Relaxed crystal structures

Hg3Cd2Te5 (I-4m2), relaxed in r2SCAN+rVV10:
{"group": "I-4m2", "cell": {"a": 4.614, "c": 32.58}, "sites": [["Hg", "2a", 0, 0, 0], ["Hg", "4e", 0, 0, 0.4], ["Cd", "4e", 0, 0, 0.2001], ["Te", "2c", 0, 0.5, 0.25], ["Te", "4f", 0, 0.5, 0.05], ["Te", "4f", 0, 0.5, 0.6503]]}

Hg3Cd2Te5 (C2), relaxed in r2SCAN+rVV10:
{"group": "C2", "cell": {"a": 14.573, "b": 6.524, "c": 10.307, "beta": 134.96}, "sites": [["Hg", "2a", 0, 0, 0], ["Hg", "4c", 0.2002, 0.0004, 0.6002], ["Cd", "4c", 0.3999, -0.0002, 0.1999], ["Te", "4c", 0.2001, 0.2502, 0.0996], ["Te", "4c", 0.0996, 0.7499, 0.3], ["Te", "2b", 0, 0.2513, 0.5]]}

Hg3Cd2Te5 (P3221), relaxed in r2SCAN+rVV10:
{"group": "P3_221", "cell": {"a": 4.538, "c": 51.837}, "sites": [["Hg", "3a", 0.7322, 0, "2/3"], ["Hg", "6c", 0.682, 0.0784, 0.2671], ["Cd", "6c", 0.5665, 0.0165, 0.4664], ["Te", "3b", 0.5019, 0, "1/6"], ["Te", "6c", 0.533, 0.0798, 0.3664], ["Te", "6c", 0.5745, -0.0124, 0.5657]]}

Hg3Cd2Te5 (P3221), relaxed in r2SCAN:
{"group": "P3_221", "cell": {"a": 4.609, "c": 52.34}, "sites": [["Hg", "3a", 0.7702, 0, "2/3"], ["Hg", "6c", 0.7022, 0.0954, 0.2667], ["Cd", "6c", 0.5561, 0.019, 0.4667], ["Te", "3b", 0.4896, 0, "1/6"], ["Te", "6c", 0.5203, 0.1017, 0.3664], ["Te", "6c", 0.5733, -0.0141, 0.565]]}

Hg3Cd2Te5 (P63mc), relaxed in r2SCAN+rVV10:
{"group": "P6_3mc", "cell": {"a": 4.605, "c": 37.809}, "sites": [["Hg", "2b", "1/3", "2/3", 0], ["Hg", "2b", "1/3", "2/3", 0.2001], ["Hg", "2b", "1/3", "2/3", 0.6], ["Cd", "2b", "1/3", "2/3", 0.3999], ["Cd", "2b", "1/3", "2/3", 0.8], ["Te", "2b", "1/3", "2/3", 0.0748], ["Te", "2b", "1/3", "2/3", 0.2751], ["Te", "2b", "1/3", "2/3", 0.4747], ["Te", "2b", "1/3", "2/3", 0.6749], ["Te", "2b", "1/3", "2/3", 0.8749]]}

Hg3Cd2Te5 (R3m), relaxed in r2SCAN+rVV10:
{"group": "R3m", "cell": {"a": 4.614, "c": 56.453}, "sites": [["Hg", "3a", 0, 0, 0], ["Hg", "3a", 0, 0, 0.4], ["Hg", "3a", 0, 0, 0.8001], ["Cd", "3a", 0, 0, 0.2], ["Cd", "3a", 0, 0, 0.6], ["Te", "3a", 0, 0, 0.05], ["Te", "3a", 0, 0, 0.2501], ["Te", "3a", 0, 0, 0.45], ["Te", "3a", 0, 0, 0.65], ["Te", "3a", 0, 0, 0.8502]]}

Hg3Cd2Te5 (P3m1), relaxed in r2SCAN+rVV10:
{"group": "P3m1", "cell": {"a": 4.613, "c": 112.945}, "sites": [["Hg", "1a", 0, 0, 0], ["Hg", "1a", 0, 0, 0.1], ["Hg", "1a", 0, 0, 0.2001], ["Hg", "1a", 0, 0, 0.3002], ["Hg", "1a", 0, 0, 0.4003], ["Hg", "1a", 0, 0, 0.5005], ["Hg", "1b", "1/3", "2/3", 0.0333], ["Hg", "1b", "1/3", "2/3", 0.1334], ["Hg", "1b", "1/3", "2/3", 0.2335], ["Hg", "1b", "1/3", "2/3", 0.3336], ["Hg", "1b", "1/3", "2/3", 0.4337], ["Hg", "1b", "1/3", "2/3", 0.5338], ["Hg", "1c", "2/3", "1/3", 0.0667], ["Hg", "1c", "2/3", "1/3", 0.1668], ["Hg", "1c", "2/3", "1/3", 0.2669], ["Hg", "1c", "2/3", "1/3", 0.367], ["Hg", "1c", "2/3", "1/3", 0.4671], ["Hg", "1c", "2/3", "1/3", 0.5672], ["Cd", "1a", 0, 0, 0.6005], ["Cd", "1a", 0, 0, 0.7004], ["Cd", "1a", 0, 0, 0.8003], ["Cd", "1a", 0, 0, 0.9001], ["Cd", "1b", "1/3", "2/3", 0.6338], ["Cd", "1b", "1/3", "2/3", 0.7337], ["Cd", "1b", "1/3", "2/3", 0.8336], ["Cd", "1b", "1/3", "2/3", 0.9334], ["Cd", "1c", "2/3", "1/3", 0.6671], ["Cd", "1c", "2/3", "1/3", 0.767], ["Cd", "1c", "2/3", "1/3", 0.8668], ["Cd", "1c", "2/3", "1/3", 0.9667], ["Te", "1a", 0, 0, 0.025], ["Te", "1a", 0, 0, 0.1251], ["Te", "1a", 0, 0, 0.2251], ["Te", "1a", 0, 0, 0.3252], ["Te", "1a", 0, 0, 0.4253], ["Te", "1a", 0, 0, 0.5255], ["Te", "1a", 0, 0, 0.6255], ["Te", "1a", 0, 0, 0.7254], ["Te", "1a", 0, 0, 0.8253], ["Te", "1a", 0, 0, 0.9251], ["Te", "1b", "1/3", "2/3", 0.0583], ["Te", "1b", "1/3", "2/3", 0.1584], ["Te", "1b", "1/3", "2/3", 0.2585], ["Te", "1b", "1/3", "2/3", 0.3586], ["Te", "1b", "1/3", "2/3", 0.4587], ["Te", "1b", "1/3", "2/3", 0.5588], ["Te", "1b", "1/3", "2/3", 0.6588], ["Te", "1b", "1/3", "2/3", 0.7587], ["Te", "1b", "1/3", "2/3", 0.8585], ["Te", "1b", "1/3", "2/3", 0.9584], ["Te", "1c", "2/3", "1/3", 0.0917], ["Te", "1c", "2/3", "1/3", 0.1918], ["Te", "1c", "2/3", "1/3", 0.2919], ["Te", "1c", "2/3", "1/3", 0.392], ["Te", "1c", "2/3", "1/3", 0.4921], ["Te", "1c", "2/3", "1/3", 0.5923], ["Te", "1c", "2/3", "1/3", 0.6921], ["Te", "1c", "2/3", "1/3", 0.792], ["Te", "1c", "2/3", "1/3", 0.8918], ["Te", "1c", "2/3", "1/3", 0.9917]]}
